Relaxed surfaces of SmNiIn (P-62m)

Miller indices refer to the conventional cell with roughly a = 7.5 Å, c = 3.9 Å. A slab's termination, or an adsorbate's site, needn't be the most stable one. Unless it was free, the lattice is the bulk crystal's, which may come from another functional.

A (11-21) slab (12 In, 12 Ni and 12 Sm atoms), relaxed in r2SCAN with the first 18 atoms held:
36
Lattice="8.3995 0 0 -1.497 8.265 0 0 0 24.8832" pbc="T T F"
Ni 6.002 0.481 10.419
Ni -0.596 5.991 10.419
Sm 6.337 3.421 10.65
Sm 2.237 6.845 10.65
In 3.521 1.721 11.087
In 1.066 3.772 11.087
Sm 0.435 0.521 11.303
Ni 3.604 4.315 11.764
In 5.323 6.374 11.774
Ni 7.803 2.639 13.109
Ni 1.206 8.149 13.109
Sm 5.536 0.737 13.34
Sm -0.261 5.579 13.34
In 5.323 3.878 13.776
In 2.868 5.929 13.776
Sm 2.237 2.679 13.992
In 0.222 0.266 14.464
Ni 5.405 6.473 14.454
Sm 4.557 1.288 8.093
Ni 6.117 3.719 8.08
Sm 0.455 4.713 8.093
Ni 2.569 6.681 8.08
In 7.794 1.643 8.308
In 0.228 7.962 8.308
Sm 5.559 6.657 8.709
In 3.555 4.256 8.859
Ni 1.853 2.219 9.089
Ni 4.498 2.092 15.815
Ni 1.257 4.798 15.815
Sm 7.379 2.899 16.005
Sm 1.538 7.777 16.005
Sm 4.027 4.822 16.558
In 7.167 6.125 16.578
In 4.75 8.144 16.578
Ni 0.406 0.486 16.976
In 2.031 2.432 17.159

A (11-21) slab (12 In, 12 Ni and 12 Sm atoms), relaxed in r2SCAN with the first 18 atoms held:
36
Lattice="8.3995 0 0 -1.497 8.265 0 0 0 24.8832" pbc="T T F"
In 2.031 2.432 6.474
Ni 0.406 0.486 6.657
Sm 4.027 4.822 7.075
In 7.167 6.125 7.056
In 4.75 8.144 7.056
Sm 7.379 2.899 7.628
Sm 1.538 7.777 7.628
Ni 4.498 2.092 7.818
Ni 1.257 4.798 7.818
In 0.222 0.266 9.169
Ni 5.405 6.473 9.18
Sm 2.237 2.679 9.641
In 5.323 3.878 9.857
In 2.868 5.929 9.857
Sm 5.536 0.737 10.294
Sm -0.261 5.579 10.294
Ni 7.803 2.639 10.524
Ni 1.206 8.149 10.524
Ni 3.6 4.31 11.86
In 5.322 6.373 11.858
Sm 0.443 0.531 12.333
In 3.539 1.739 12.522
In 1.08 3.792 12.522
Sm 6.352 3.446 12.946
Sm 2.259 6.864 12.946
Ni 6.007 0.481 13.298
Ni -0.598 5.996 13.298
Ni 1.858 2.225 14.521
In 3.566 4.27 14.741
Sm 5.563 6.661 14.949
In 7.792 1.657 15.305
In 0.242 7.963 15.305
Sm 4.55 1.313 15.541
Ni 6.131 3.742 15.52
Sm 0.481 4.711 15.541
Ni 2.59 6.699 15.52

A (11-21) slab with H added as an adsorbate (1 H, 12 In, 12 Ni and 12 Sm atoms), relaxed in r2SCAN with the first 18 atoms held:
37
Lattice="8.3995 0 0 -1.497 8.265 0 0 0 24.8832" pbc="T T F"
Sm 4.557 1.288 6.843
Ni 6.117 3.719 6.83
Sm 0.455 4.713 6.843
Ni 2.569 6.681 6.83
In 7.794 1.643 7.058
In 0.228 7.962 7.058
Sm 5.559 6.657 7.459
In 3.555 4.256 7.609
Ni 1.853 2.219 7.839
Ni 6.002 0.481 9.169
Ni -0.596 5.991 9.169
Sm 6.337 3.421 9.4
Sm 2.237 6.845 9.4
In 3.521 1.721 9.837
In 1.066 3.772 9.837
Sm 0.435 0.521 10.053
Ni 3.604 4.315 10.514
In 5.323 6.374 10.524
Ni 7.787 2.607 11.858
Ni 1.199 8.126 11.883
Sm 5.505 0.705 12.119
Sm -0.292 5.532 12.132
In 5.315 3.832 12.516
In 2.819 5.915 12.524
Sm 2.231 2.675 12.687
In 0.191 0.208 13.114
Ni 5.343 6.403 13.228
Ni 4.529 2.039 14.564
Sm 7.445 2.908 14.705
Ni 1.282 4.863 14.704
Sm 1.512 7.769 14.789
Sm 4.068 4.83 15.32
In 7.138 6.154 15.323
In 4.775 8.169 15.301
Ni 0.421 0.537 15.633
H 2.069 5.776 15.815
In 2.072 2.441 15.875

A (11-21) slab with H added as an adsorbate (1 H, 12 In, 12 Ni and 12 Sm atoms), relaxed in r2SCAN with the first 18 atoms held:
37
Lattice="8.3995 0 0 -1.497 8.265 0 0 0 24.8832" pbc="T T F"
In 2.031 2.432 6.474
Ni 0.406 0.486 6.657
Sm 4.027 4.822 7.075
In 7.167 6.125 7.056
In 4.75 8.144 7.056
Sm 7.379 2.899 7.628
Sm 1.538 7.777 7.628
Ni 4.498 2.092 7.818
Ni 1.257 4.798 7.818
In 0.222 0.266 9.169
Ni 5.405 6.473 9.18
Sm 2.237 2.679 9.641
In 5.323 3.878 9.857
In 2.868 5.929 9.857
Sm 5.536 0.737 10.294
Sm -0.261 5.579 10.294
Ni 7.803 2.639 10.524
Ni 1.206 8.149 10.524
Ni 3.599 4.309 11.858
In 5.328 6.38 11.876
Sm 0.446 0.534 12.353
In 3.528 1.74 12.536
In 1.084 3.781 12.536
Sm 6.37 3.449 12.931
Sm 2.258 6.883 12.931
Ni 6.001 0.502 13.328
Ni -0.576 5.994 13.328
Ni 1.908 2.285 14.609
In 3.656 4.378 14.631
Sm 5.61 6.718 14.981
In 7.785 1.68 15.272
In 0.266 7.96 15.272
Ni 6.172 3.803 15.493
Ni 2.642 6.75 15.493
Sm 4.53 1.4 15.569
Sm 0.57 4.707 15.569
H 2.384 2.855 15.962

A (11-21) slab with CO added as an adsorbate (1 C, 12 In, 12 Ni, 1 O and 12 Sm atoms), relaxed in r2SCAN with the first 18 atoms held:
38
Lattice="8.3995 0 0 -1.497 8.265 0 0 0 24.8832" pbc="T T F"
Sm 4.557 1.288 6.843
Ni 6.117 3.719 6.83
Sm 0.455 4.713 6.843
Ni 2.569 6.681 6.83
In 7.794 1.643 7.058
In 0.228 7.962 7.058
Sm 5.559 6.657 7.459
In 3.555 4.256 7.609
Ni 1.853 2.219 7.839
Ni 6.002 0.481 9.169
Ni -0.596 5.991 9.169
Sm 6.337 3.421 9.4
Sm 2.237 6.845 9.4
In 3.521 1.721 9.837
In 1.066 3.772 9.837
Sm 0.435 0.521 10.053
Ni 3.604 4.315 10.514
In 5.323 6.374 10.524
Ni 7.787 2.641 11.895
Ni 1.211 8.133 11.895
Sm 5.522 0.711 12.087
Sm -0.285 5.561 12.087
In 5.317 3.829 12.498
In 2.82 5.914 12.498
Sm 2.235 2.676 12.673
In 0.202 0.242 13.213
Ni 5.342 6.397 13.227
Ni 4.478 2.067 14.542
Ni 1.236 4.775 14.542
Sm 7.331 2.914 14.724
Sm 1.56 7.733 14.724
Sm 4.01 4.802 15.289
In 7.175 6.109 15.285
In 4.732 8.149 15.285
Ni 0.375 0.45 15.828
In 2.015 2.413 15.8
C 0.356 0.426 17.554
O 0.33 0.395 18.707

A (11-21) slab with CO added as an adsorbate (1 C, 12 In, 12 Ni, 1 O and 12 Sm atoms), relaxed in r2SCAN with the first 18 atoms held:
38
Lattice="8.3995 0 0 -1.497 8.265 0 0 0 24.8832" pbc="T T F"
Sm 4.557 1.288 6.843
Ni 6.117 3.719 6.83
Sm 0.455 4.713 6.843
Ni 2.569 6.681 6.83
In 7.794 1.643 7.058
In 0.228 7.962 7.058
Sm 5.559 6.657 7.459
In 3.555 4.256 7.609
Ni 1.853 2.219 7.839
Ni 6.002 0.481 9.169
Ni -0.596 5.991 9.169
Sm 6.337 3.421 9.4
Sm 2.237 6.845 9.4
In 3.521 1.721 9.837
In 1.066 3.772 9.837
Sm 0.435 0.521 10.053
Ni 3.604 4.315 10.514
In 5.323 6.374 10.524
Ni 7.787 2.602 11.852
Ni 1.198 8.125 11.893
Sm 5.498 0.695 12.098
Sm -0.295 5.539 12.123
In 5.318 3.82 12.502
In 2.803 5.915 12.566
Sm 2.24 2.674 12.672
In 0.188 0.214 13.108
Ni 5.348 6.388 13.206
Ni 4.526 2.078 14.552
Sm 7.444 2.905 14.684
Sm 1.508 7.856 14.751
Ni 1.283 4.94 14.864
Sm 4.149 4.807 15.337
In 7.135 6.17 15.303
In 4.791 8.173 15.271
Ni 0.418 0.56 15.638
In 2.088 2.445 15.871
C 1.752 5.526 16.423
O 2.08 5.886 17.498

A (11-21) slab (12 In, 12 Ni and 12 Sm atoms), relaxed in r2SCAN with the first 18 atoms held:
36
Lattice="8.3995 0 0 -1.497 8.265 0 0 0 24.8832" pbc="T T F"
Sm 4.557 1.288 6.843
Ni 6.117 3.719 6.83
Sm 0.455 4.713 6.843
Ni 2.569 6.681 6.83
In 7.794 1.643 7.058
In 0.228 7.962 7.058
Sm 5.559 6.657 7.459
In 3.555 4.256 7.609
Ni 1.853 2.219 7.839
Ni 6.002 0.481 9.169
Ni -0.596 5.991 9.169
Sm 6.337 3.421 9.4
Sm 2.237 6.845 9.4
In 3.521 1.721 9.837
In 1.066 3.772 9.837
Sm 0.435 0.521 10.053
Ni 3.604 4.315 10.514
In 5.323 6.374 10.524
Ni 7.791 2.626 11.899
Ni 1.195 8.136 11.898
Sm 5.508 0.709 12.116
Sm -0.283 5.547 12.116
In 5.321 3.835 12.512
In 2.825 5.92 12.512
Sm 2.233 2.676 12.685
In 0.178 0.214 13.127
Ni 5.351 6.405 13.222
Ni 4.476 2.06 14.556
Ni 1.228 4.771 14.556
Sm 7.364 2.861 14.745
Sm 1.503 7.756 14.746
Sm 4.003 4.795 15.285
In 7.137 6.105 15.328
In 4.736 8.111 15.331
Ni 0.39 0.466 15.654
In 2.01 2.406 15.866
